Relaxed surfaces of SrAl2Si2 (P-3m1)

Miller indices refer to the conventional cell with roughly a = 4.2 Å, c = 7.4 Å. A slab's termination, or an adsorbate's site, needn't be the most stable one. Unless it was free, the lattice is the bulk crystal's, which may come from another functional.

A (0001) slab (4 Al, 4 Si and 2 Sr atoms), relaxed in RPBE:
10
Lattice="4.2362 0 0 -2.1181 3.6686 0 0 0 28.5693" pbc="T T F"
Al 2.118 1.223 7.877
Si 0 2.446 8.217
Sr 0 0 10.521
Si 2.118 1.223 12.613
Al 0 2.446 13.345
Al 2.118 1.223 15.224
Si 0 2.446 15.957
Sr 0 0 18.048
Si 2.118 1.223 20.352
Al 0 2.446 20.692

A (0001) slab with Cl added as an adsorbate (12 Al, 1 Cl, 12 Si and 6 Sr atoms), relaxed in RPBE with the first 15 atoms held:
31
Lattice="0 7.3372 0 -6.3542 3.6686 0 0 0 28.5693" pbc="T T F"
Al -2.118 1.223 6.627
Al -4.236 4.891 6.627
Al 0 4.891 6.627
Si -4.236 2.446 6.967
Si 0 2.446 6.967
Si -2.118 6.114 6.967
Sr 0 0 9.271
Sr -2.118 3.669 9.271
Sr -4.236 7.337 9.271
Si -2.118 1.223 11.363
Si -4.236 4.891 11.363
Si 0 4.891 11.363
Al -4.236 2.446 12.095
Al 0 2.446 12.095
Al -2.118 6.114 12.095
Al -2.118 1.227 13.987
Al -4.24 4.889 13.987
Al -6.351 8.558 13.987
Si -4.236 2.446 14.706
Si 0 2.446 14.706
Si -2.118 6.114 14.704
Sr -2.118 3.686 16.873
Sr -4.221 7.329 16.873
Sr -0.015 7.329 16.873
Si -4.232 4.894 19.039
Si -0.004 4.894 19.039
Si -2.118 8.556 19.039
Al -4.236 2.446 19.466
Al 0 2.446 19.466
Al -2.118 6.114 19.883
Cl -2.118 6.114 22.043

A (0001) slab (12 Al, 12 Si and 6 Sr atoms), relaxed in RPBE with the first 15 atoms held:
30
Lattice="0 7.3372 0 -6.3542 3.6686 0 0 0 28.5693" pbc="T T F"
Al -2.118 1.223 6.627
Al -4.236 4.891 6.627
Al 0 4.891 6.627
Si -4.236 2.446 6.967
Si 0 2.446 6.967
Si -2.118 6.114 6.967
Sr 0 0 9.271
Sr -2.118 3.669 9.271
Sr -4.236 7.337 9.271
Si -2.118 1.223 11.363
Si -4.236 4.891 11.363
Si 0 4.891 11.363
Al -4.236 2.446 12.095
Al 0 2.446 12.095
Al -2.118 6.114 12.095
Al -2.118 1.223 13.975
Al -4.236 4.891 13.975
Al 0 4.891 13.975
Si -4.236 2.446 14.708
Si 0 2.446 14.708
Si -2.118 6.114 14.708
Sr 0 0 16.799
Sr -2.118 3.668 16.799
Sr -4.236 7.337 16.799
Si -2.118 1.223 19.102
Si -4.236 4.891 19.102
Si 0 4.891 19.102
Al -4.236 2.446 19.446
Al 0 2.446 19.446
Al -2.118 6.114 19.446
